Relaxed crystal structures

TaRh6Ga5 (Cmmm), relaxed in r2SCAN:
{"group": "Cmmm", "cell": {"a": 4.344, "b": 12.986, "c": 5.957}, "sites": [["Ga", "2a", 0, 0, 0], ["Ga", "4i", 0, 0.3346, 0], ["Ga", "4j", 0, 0.3341, 0.5], ["Ta", "2d", 0, 0, 0.5], ["Rh", "4l", 0, 0.5, 0.2461], ["Rh", "8n", 0, 0.1682, 0.2477]]}

HfRh6Ga5 (Cmmm), relaxed in r2SCAN:
{"group": "Cmmm", "cell": {"a": 4.191, "b": 12.566, "c": 6.44}, "sites": [["Ga", "2a", 0, 0, 0], ["Ga", "4i", 0, 0.3349, 0], ["Ga", "4j", 0, 0.3331, 0.5], ["Hf", "2d", 0, 0, 0.5], ["Rh", "4l", 0, 0.5, 0.2364], ["Rh", "8n", 0, 0.1699, 0.2448]]}

TaRh6Zn5 (Cmmm), relaxed in r2SCAN:
{"group": "Cmmm", "cell": {"a": 4.271, "b": 12.741, "c": 6.037}, "sites": [["Zn", "2a", 0, 0, 0], ["Zn", "4i", 0, 0.3337, 0], ["Zn", "4j", 0, 0.3318, 0.5], ["Ta", "2d", 0, 0, 0.5], ["Rh", "4l", 0, 0.5, 0.2478], ["Rh", "8n", 0, 0.1664, 0.2486]]}

TaRh2B2 (P3121), relaxed in r2SCAN:
{"group": "P3_121", "cell": {"a": 4.888, "c": 8.88}, "sites": [["Ta", "3a", 0.5975, 0, "1/3"], ["Rh", "6c", 0.2781, 0.3329, 0.3484], ["B", "3b", 0.365, 0, "5/6"], ["B", "3b", 1.0154, 0, "5/6"]]}

TaRh2B2 (P31), relaxed in r2SCAN:
{"group": "P3_1", "cell": {"a": 4.891, "c": 8.867}, "sites": [["Ta", "3a", 0.4044, 0.3513, 0], ["Rh", "3a", 0.7067, 0.0094, -0.0211], ["Rh", "3a", 0.0492, 0.6968, -0.0317], ["B", "3a", 0.3623, 0.731, 0.1487], ["B", "3a", 0.9744, 0.3724, 0.14]]}

TaRh6In5 (Cmmm), relaxed in PBEsol:
{"group": "Cmmm", "cell": {"a": 4.328, "b": 12.938, "c": 6.92}, "sites": [["In", "2a", 0, 0, 0], ["In", "4i", 0, 0.3351, 0], ["In", "4j", 0, 0.3319, 0.5], ["Ta", "2d", 0, 0, 0.5], ["Rh", "4l", 0, 0.5, 0.2662], ["Rh", "8n", 0, 0.1627, 0.2556]]}

TaRh6In5 (Cmmm), relaxed in r2SCAN:
{"group": "Cmmm", "cell": {"a": 4.362, "b": 13.039, "c": 6.915}, "sites": [["In", "2a", 0, 0, 0], ["In", "4i", 0, 0.3353, 0], ["In", "4j", 0, 0.3318, 0.5], ["Ta", "2d", 0, 0, 0.5], ["Rh", "4l", 0, 0.5, 0.2668], ["Rh", "8n", 0, 0.1625, 0.2557]]}

TaRh6Tl5 (Cmmm), relaxed in r2SCAN:
{"group": "Cmmm", "cell": {"a": 4.372, "b": 13.428, "c": 7.147}, "sites": [["Tl", "2a", 0, 0, 0], ["Tl", "4i", 0, 0.3348, 0], ["Tl", "4j", 0, 0.3316, 0.5], ["Ta", "2d", 0, 0, 0.5], ["Rh", "4l", 0, 0.5, 0.2771], ["Rh", "8n", 0, 0.157, 0.2612]]}

TaRh4In3 (Pmmn), relaxed in PBEsol:
{"group": "Pmmn", "origin": 2, "cell": {"a": 4.287, "b": 7.017, "c": 8.54}, "sites": [["Ta", "2a", 0.25, 0.25, 0.1249], ["In", "2b", 0.25, 0.75, 0.1284], ["In", "2a", 0.25, 0.25, 0.6301], ["In", "2b", 0.25, 0.75, 0.6229], ["Rh", "4e", 0.25, 0.9902, 0.8807], ["Rh", "4e", 0.25, 0.0124, 0.3699]]}

TaRh6In5 (P2/m), relaxed in r2SCAN:
{"group": "P2/m", "cell": {"a": 4.618, "b": 6.173, "c": 7.065, "beta": 102.6}, "sites": [["In", "1a", 0, 0, 0], ["Ta", "1b", 0, 0.5, 0], ["In", "2m", 0.6571, 0, 0.3343], ["In", "2n", 0.6578, 0.5, 0.3362], ["Rh", "2j", 0.5, 0.258, 0], ["Rh", "4o", 0.1478, 0.2539, 0.3202]]}

TaRh6In5 (R3m), relaxed in r2SCAN:
{"group": "R3m", "cell": {"a": 4.445, "c": 38.23}, "sites": [["Ta", "3a", 0, 0, 0], ["Rh", "3a", 0, 0, 0.3524], ["Rh", "3a", 0, 0, 0.7179], ["Rh", "3a", 0, 0, 0.065], ["Rh", "3a", 0, 0, 0.4965], ["Rh", "3a", 0, 0, 0.9306], ["Rh", "3a", 0, 0, 0.6448], ["In", "3a", 0, 0, 0.4252], ["In", "3a", 0, 0, 0.1405], ["In", "3a", 0, 0, 0.8563], ["In", "3a", 0, 0, 0.5678], ["In", "3a", 0, 0, 0.2815]]}

TaRh6In5 (P4/mmm), relaxed in r2SCAN:
{"group": "P4/mmm", "cell": {"a": 4.346, "c": 10.412}, "sites": [["Ta", "1a", 0, 0, 0], ["In", "1c", 0.5, 0.5, 0], ["In", "2g", 0, 0, 0.3334], ["In", "2h", 0.5, 0.5, 0.3329], ["Rh", "4i", 0, 0.5, 0.1572], ["Rh", "2e", 0, 0.5, 0.5]]}
